Relaxed point defects in ScNiRh (Imma)

Each is one defect in a periodic cell, named by the atoms that it adds and removes. Nearby atoms may have rearranged, and its site needn't be the most stable one. Unless it was free, the lattice is the bulk crystal's, which may come from another functional.

One Sc vacancy (Ni16Rh16Sc15), relaxed in r2SCAN:
47
Lattice="9.608 0 0 -4.804 5.2326 -7.0497 4.804 5.2326 7.0497" pbc="T T T"
Rh 4.804 5.233 -7.008
Sc 0 3.941 -4.381
Sc 4.804 4.319 -4.122
Rh -2.317 5.229 -3.539
Rh 2.317 5.229 -3.539
Sc 0 6.541 -2.594
Ni -1.197 3.875 -1.761
Ni 1.197 3.875 -1.761
Ni 3.584 3.899 -1.721
Ni 6.024 3.899 -1.721
Ni 3.584 9.183 -1.721
Ni 6.024 9.183 -1.721
Sc 2.731 6.541 -1.096
Sc 6.877 6.541 -1.096
Sc 2.416 1.308 -0.83
Sc 7.192 1.308 -0.83
Rh 0 5.253 -0.053
Rh 0 7.829 -0.053
Rh 4.804 2.609 -0.015
Rh 9.608 2.616 0.042
Rh 4.804 5.188 0.067
Rh 4.804 7.893 0.067
Sc 2.324 4.007 0.858
Sc 7.284 4.007 0.858
Sc 2.324 9.074 0.858
Sc 7.284 9.074 0.858
Ni 3.617 1.308 1.734
Ni 5.991 1.308 1.734
Ni 1.21 6.541 1.687
Ni 8.398 6.541 1.687
Ni 1.246 1.308 1.762
Ni 8.362 1.308 1.762
Ni 3.6 6.541 1.786
Ni 6.008 6.541 1.786
Sc 4.804 3.908 2.669
Sc 9.608 3.53 2.928
Rh 2.487 2.62 3.511
Rh 7.121 2.62 3.511
Rh 7.242 5.232 3.515
Rh 11.974 5.232 3.515
Rh 7.242 7.849 3.515
Rh 11.974 7.849 3.515
Sc 9.608 6.541 4.243
Sc 4.804 6.541 4.363
Ni 3.607 3.974 5.289
Ni 6.001 3.974 5.289
Rh 9.608 5.24 7.035

One Ni vacancy (Ni15Rh16Sc16), relaxed in r2SCAN:
47
Lattice="9.608 0 0 -4.804 5.2326 -7.0497 4.804 5.2326 7.0497" pbc="T T T"
Rh -4.786 5.247 -7.022
Rh -0.022 5.231 -7.037
Ni -1.222 6.541 -5.269
Sc -0.002 3.922 -4.368
Sc 4.798 3.879 -4.361
Rh -2.42 5.247 -3.552
Rh 2.391 2.616 -3.517
Rh 2.424 5.231 -3.538
Sc 0.02 6.541 -2.675
Sc 4.826 6.541 -2.697
Ni -1.201 3.924 -1.762
Ni 1.206 3.938 -1.76
Ni 3.603 3.924 -1.762
Ni 6 3.911 -1.764
Ni 1.206 9.143 -1.76
Sc 2.424 6.541 -0.863
Sc 2.38 1.308 -0.828
Sc 7.186 1.308 -0.85
Sc 7.213 6.541 -0.836
Rh 0.018 2.602 0.028
Rh 4.782 2.618 0.013
Rh 0.003 5.237 0.002
Rh 4.816 5.233 -0.007
Rh 0.003 7.845 0.002
Rh 4.816 7.848 -0.007
Sc 7.208 3.927 0.843
Sc 2.408 3.97 0.836
Sc 2.408 9.111 0.836
Sc 7.208 9.155 0.843
Ni 8.428 1.308 1.744
Ni 6.005 1.308 1.762
Ni 1.201 6.541 1.762
Ni 3.603 6.541 1.754
Ni 6.005 6.541 1.762
Ni 8.407 6.541 1.771
Sc 4.802 3.927 2.682
Sc 9.602 3.97 2.689
Rh 2.384 2.602 3.497
Rh 7.228 2.618 3.512
Rh 7.195 5.233 3.532
Rh 12.007 5.237 3.523
Rh 12.007 7.845 3.523
Sc 4.797 6.541 4.361
Sc 9.586 6.541 4.388
Ni 3.603 3.924 5.287
Ni 8.407 3.924 5.287
Ni 10.804 3.938 5.285

One Rh vacancy (Ni16Rh15Sc16), relaxed in r2SCAN:
47
Lattice="9.608 0 0 -4.804 5.2326 -7.0497 4.804 5.2326 7.0497" pbc="T T T"
Sc 0 3.918 -4.401
Sc 4.804 3.898 -4.343
Rh 2.428 5.228 -3.558
Rh 7.18 5.228 -3.558
Rh -2.402 2.616 -3.525
Rh 2.402 2.616 -3.525
Sc 0 6.506 -2.721
Sc 4.804 6.53 -2.682
Ni -1.199 3.946 -1.789
Ni 1.199 3.946 -1.789
Ni 3.601 3.927 -1.761
Ni 6.008 3.927 -1.761
Ni -1.174 9.137 -1.733
Ni 1.174 9.137 -1.733
Ni 3.59 9.16 -1.745
Ni 6.018 9.16 -1.745
Sc 2.39 1.327 -0.837
Sc 7.218 1.327 -0.837
Sc 2.399 6.533 -0.841
Sc 7.209 6.533 -0.841
Rh 4.804 0 0
Rh 0 2.553 -0.039
Rh 4.804 2.62 0.001
Rh 0 5.233 0
Rh 4.804 5.233 0
Rh 4.804 7.845 -0.001
Rh 9.608 7.912 0.039
Sc 2.399 3.932 0.841
Sc 7.209 3.932 0.841
Sc 2.39 9.138 0.837
Sc 7.218 9.138 0.837
Ni 3.59 1.305 1.745
Ni 6.018 1.305 1.745
Ni 8.434 1.328 1.733
Ni 10.782 1.328 1.733
Ni 3.601 6.538 1.761
Ni 6.008 6.538 1.761
Ni 8.409 6.519 1.789
Ni 10.807 6.519 1.789
Sc 4.804 3.935 2.682
Sc 9.608 3.959 2.721
Rh 2.402 2.616 3.525
Rh 7.206 2.616 3.525
Rh 2.428 5.237 3.558
Rh 7.18 5.237 3.558
Sc 4.804 6.567 4.343
Sc 9.608 6.548 4.401
